Relaxed point defects in Y2ScCu4Ge4 (Immm)

Each is one defect in a periodic cell, named by the atoms that it adds and removes. Nearby atoms may have rearranged, and its site needn't be the most stable one. Unless it was free, the lattice is the bulk crystal's, which may come from another functional.

One Y vacancy (Cu20Ge20Sc5Y9), relaxed in r2SCAN:
54
Lattice="-6.2473 3.2513 6.8754 -6.2473 3.2513 -6.8754 4.1649 -13.0053 0" pbc="T T T"
Sc -4.165 -3.251 -6.871
Y -4.169 -6.509 -5.079
Y -4.161 0.007 -5.079
Cu -2.083 -4.474 -4.553
Cu -6.247 -2.029 -4.553
Cu -2.076 -8.505 -4.424
Cu -6.254 2.003 -4.424
Ge -0.033 -9.763 -3.892
Ge -4.165 -3.251 -3.935
Ge -8.297 3.261 -3.892
Ge -2.082 -6.438 -2.937
Ge -6.248 -0.065 -2.937
Cu -4.083 -7.775 -2.329
Cu -0.093 -7.783 -2.337
Cu -4.181 -5.288 -2.301
Cu -4.149 -1.215 -2.301
Cu -8.237 1.281 -2.337
Cu -4.247 1.273 -2.329
Y -6.252 -3.252 -1.786
Y -2.078 -3.251 -1.786
Ge -4.15 -8.473 -0.013
Ge -0.008 -8.479 -0.016
Sc -6.241 -6.517 0.026
Sc -2.074 -6.523 -0.03
Ge -8.322 -4.56 0.035
Ge -4.164 -4.543 0.018
Ge -0.004 -4.536 0.012
Ge -8.326 -1.967 0.012
Ge -4.165 -1.96 0.018
Ge -0.008 -1.942 0.035
Sc -6.256 0.02 -0.03
Sc -2.089 0.014 0.026
Ge -8.322 1.976 -0.016
Ge -4.18 1.971 -0.013
Y -6.247 3.251 1.733
Y -2.084 -3.256 1.808
Y -6.245 -3.247 1.808
Cu -4.188 -7.727 2.317
Cu 0.001 -7.737 2.32
Cu -4.193 -5.277 2.342
Cu -4.137 -1.226 2.342
Cu -8.331 1.234 2.32
Cu -4.142 1.225 2.317
Ge -2.087 -6.504 2.931
Ge -6.242 0.001 2.931
Ge 0.002 -9.767 3.954
Ge -4.165 -3.251 3.962
Ge -8.332 3.264 3.954
Cu -2.087 -8.517 4.542
Cu -6.243 2.014 4.542
Cu -2.105 -4.46 4.582
Cu -6.225 -2.043 4.582
Y -4.168 -6.509 5.095
Y -4.161 0.006 5.095

One Sc vacancy (Cu20Ge20Sc4Y10), relaxed in r2SCAN:
54
Lattice="-6.2473 3.2513 6.8754 -6.2473 3.2513 -6.8754 4.1649 -13.0053 0" pbc="T T T"
Y -4.167 -6.497 -5.082
Y -4.165 0 -5.089
Cu -6.235 -2.022 -4.552
Cu -2.088 -8.515 -4.548
Cu -2.077 -4.49 -4.548
Cu -6.262 2.018 -4.547
Ge -0.012 -9.762 -3.949
Ge -4.153 -3.243 -3.949
Ge -8.334 3.25 -3.947
Ge -2.082 -6.503 -2.926
Ge -6.243 0.001 -2.928
Cu -4.178 -7.732 -2.324
Cu 0.014 -7.734 -2.33
Cu -4.179 -5.271 -2.33
Cu -4.16 -1.238 -2.327
Cu -8.315 1.234 -2.328
Cu -4.17 1.238 -2.327
Y -2.083 -9.705 -1.776
Y -6.245 -3.257 -1.794
Y -2.082 -3.3 -1.776
Ge -4.151 -8.467 0
Ge -0.014 -8.461 0
Sc -6.23 -6.496 0
Sc 2.065 -6.509 0
Ge -8.336 -4.546 0
Ge -4.151 -4.544 0
Ge -0.014 -4.538 0
Ge -8.324 -1.956 0
Ge -4.177 -1.968 0
Ge 0.001 -1.963 0
Sc -6.239 0.026 0
Sc -2.091 -0.026 0
Ge -8.33 1.963 0
Ge -4.153 1.968 0
Y -2.083 -9.705 1.776
Y -6.245 -3.257 1.794
Y -2.082 -3.3 1.776
Cu -4.178 -7.732 2.324
Cu 0.014 -7.734 2.33
Cu -4.179 -5.271 2.33
Cu -4.16 -1.238 2.327
Cu -8.315 1.234 2.328
Cu -4.17 1.238 2.327
Ge -2.082 -6.503 2.926
Ge -6.243 0.001 2.928
Ge -0.012 -9.762 3.949
Ge -4.153 -3.243 3.949
Ge -8.334 3.25 3.947
Cu -2.088 -8.515 4.548
Cu -2.077 -4.49 4.548
Cu -6.262 2.018 4.547
Cu -6.235 -2.022 4.552
Y -4.167 -6.497 5.082
Y -4.165 0 5.089

One Cu vacancy (Cu19Ge20Sc5Y10), relaxed in r2SCAN:
54
Lattice="-6.2473 3.2513 6.8754 -6.2473 3.2513 -6.8754 4.1649 -13.0053 0" pbc="T T T"
Sc -4.177 -3.273 -6.838
Cu -6.259 3.23 -5.217
Y -4.116 -6.672 -5.057
Y -4.238 0.126 -5.057
Cu -2.118 -4.535 -4.531
Cu -6.235 -2.011 -4.531
Ge 0 -9.77 -3.965
Ge -8.353 3.224 -3.966
Ge -4.177 -3.274 -3.92
Ge -2.088 -6.475 -2.855
Ge -6.265 -0.073 -2.855
Cu -4.176 -7.752 -2.324
Cu 0 -7.748 -2.298
Cu -4.186 -5.282 -2.301
Cu -4.167 -1.265 -2.302
Cu -8.352 1.202 -2.297
Cu -4.178 1.206 -2.323
Y -6.259 3.23 -1.921
Y -6.268 -3.272 -1.77
Y -2.085 -3.274 -1.769
Sc -6.139 -6.515 -0.099
Ge -8.346 -4.688 -0.053
Ge -0.008 -1.859 -0.054
Sc -2.214 -0.031 -0.099
Ge -4.139 -8.487 -0.014
Ge 0.003 -8.501 0.005
Sc -2.05 -6.49 0.013
Ge -4.142 -4.541 0.039
Ge 0.014 -4.512 0.038
Ge -8.367 -2.035 0.037
Ge -4.211 -2.005 0.039
Sc -6.304 -0.056 0.013
Ge -4.215 1.94 -0.013
Ge -8.356 1.954 0.006
Y -6.332 -3.401 1.833
Y -2.021 -3.145 1.833
Y -6.259 3.23 1.751
Cu 0.023 -7.761 2.315
Cu -4.148 -7.729 2.309
Cu -8.377 1.214 2.316
Cu -4.205 1.183 2.31
Cu -4.136 -5.267 2.359
Cu -4.217 -1.279 2.359
Ge -2.066 -6.501 2.926
Ge -6.288 -0.046 2.926
Ge -0.008 -9.771 3.899
Ge -8.345 3.225 3.899
Ge -4.177 -3.273 3.965
Cu -2.094 -8.536 4.475
Cu -6.26 1.99 4.475
Cu -2.118 -4.526 4.584
Cu -6.236 -2.02 4.585
Y -4.181 -6.553 5.083
Y -4.173 0.006 5.083

One Ge vacancy (Cu20Ge19Sc5Y10), relaxed in r2SCAN:
54
Lattice="-6.2473 3.2513 6.8754 -6.2473 3.2513 -6.8754 4.1649 -13.0053 0" pbc="T T T"
Y -4.156 -6.506 -5.082
Y -4.17 -0.048 -5.078
Cu -2.002 -8.518 -4.491
Cu -2.08 -4.483 -4.539
Cu -6.28 -2.02 -4.545
Cu -6.183 2.021 -4.485
Ge -4.173 -3.269 -3.944
Ge -8.293 3.268 -3.935
Ge -2.072 -6.522 -2.922
Ge -6.236 0.013 -2.932
Cu 0.008 -7.701 -2.351
Cu -4.173 1.199 -2.351
Cu -4.188 -7.73 -2.303
Cu -4.157 -5.279 -2.305
Cu -4.158 -1.274 -2.339
Cu -8.346 1.231 -2.332
Y -2.082 -9.741 -1.809
Y -2.082 -3.251 -1.779
Y -6.247 -3.247 -1.793
Sc -6.247 -6.503 -0.071
Ge -4.185 -8.454 0.029
Ge -0.001 -8.469 -0.039
Sc -2.119 -6.498 0.025
Ge -8.31 -4.551 0.029
Ge -4.186 -4.558 0.037
Ge -0.003 -4.549 -0.003
Ge -8.329 -1.955 -0.004
Ge -4.162 -1.954 -0.003
Ge 0.021 -1.944 0.037
Sc -6.245 0.002 -0.006
Sc -2.046 -0.005 0.025
Ge -8.33 1.955 -0.004
Ge -4.164 1.966 -0.039
Y -2.082 -3.251 1.796
Y -6.242 -3.204 1.797
Y -6.256 3.255 1.794
Cu -0.021 -7.73 2.293
Cu -4.133 -1.232 2.33
Cu -8.332 1.232 2.337
Cu -4.144 1.227 2.293
Cu -4.245 -7.739 2.384
Cu -4.229 -5.272 2.39
Ge -2.119 -6.519 2.94
Ge -6.239 0.017 2.931
Ge 0 -9.754 3.908
Ge -4.176 -3.264 3.944
Ge -8.34 3.271 3.953
Cu -2.066 -4.483 4.543
Cu -6.254 -1.977 4.536
Cu -2.059 -8.527 4.572
Cu -6.255 2.027 4.571
Y -4.166 -6.516 5.067
Y -4.165 -0.005 5.083
Sc -4.167 -3.253 6.869
